Relaxed point defects in CuPt2In2SbZr3 (I-4m2)

Each is one defect in a periodic cell, named by the atoms that it adds and removes. Nearby atoms may have rearranged, and its site needn't be the most stable one. Unless it was free, the lattice is the bulk crystal's, which may come from another functional.

One Cu vacancy (Cu6In14Pt14Sb7Zr21), relaxed in r2SCAN:
62
Lattice="-8.9468 4.4734 0 -2.2367 -2.2367 -9.5068 -22.3669 -4.4734 0" pbc="T T T"
Cu -29.077 -2.241 -9.504
Cu -15.653 -2.231 -9.505
Cu -6.711 -2.232 -9.503
In -24.606 -4.477 -7.995
In -20.143 -4.491 -7.989
In -15.655 -4.474 -7.987
Zr -31.404 -2.242 -8.007
Zr -26.841 -2.238 -7.956
Zr -22.368 -2.239 -7.951
Zr -17.893 -2.237 -7.952
Zr -8.947 -2.235 -7.955
Zr -4.384 -2.233 -8.006
In -20.131 0 -7.987
In -15.644 0.017 -7.987
In -11.183 0.005 -7.993
In -6.71 0 -7.988
Zr -13.418 -2.236 -7.95
Pt -22.37 -4.481 -6.328
Pt -17.897 -4.474 -6.326
Pt -22.366 -0.003 -6.322
Pt -17.89 -0.002 -6.325
Pt -13.417 0.008 -6.323
Pt -8.945 0.006 -6.326
Pt -4.476 -0.003 -6.326
Zr -24.603 -4.476 -4.754
Zr -20.138 -4.475 -4.758
Sb -26.841 -2.238 -4.752
Sb -17.894 -2.239 -4.752
Sb -13.417 -2.235 -4.754
Sb -8.947 -2.234 -4.756
Zr -24.604 -0.005 -4.752
Zr -20.129 -0.003 -4.752
Zr -15.652 0.002 -4.754
Zr -6.711 0.005 -4.754
Sb -13.418 2.241 -4.762
Sb -8.949 2.237 -4.754
Sb -22.368 -2.241 -4.745
Zr -11.181 0.007 -4.749
Pt -29.085 -2.235 -3.183
Pt -24.599 -2.238 -3.183
Pt -20.135 -2.24 -3.183
Pt -15.654 -2.239 -3.181
Pt -11.182 -2.236 -3.178
Pt -15.657 2.241 -3.182
Pt -11.179 2.24 -3.179
Zr -26.842 -2.237 -1.555
Zr -17.891 -2.242 -1.556
Zr -13.416 -2.234 -1.551
Zr -17.896 2.235 -1.552
Zr -13.423 2.242 -1.555
Zr -22.367 -2.323 -1.503
In -29.079 -0.002 -1.513
In -24.588 -0.013 -1.52
In -20.143 -0.013 -1.52
In -15.657 0 -1.52
In -11.169 0.014 -1.519
In -6.725 0.013 -1.52
In -2.235 0.004 -1.512
Zr -8.947 2.325 -1.499
Cu -22.365 -0.003 -0.004
Cu -17.896 -0.005 0
Cu -8.948 0.003 -0.003
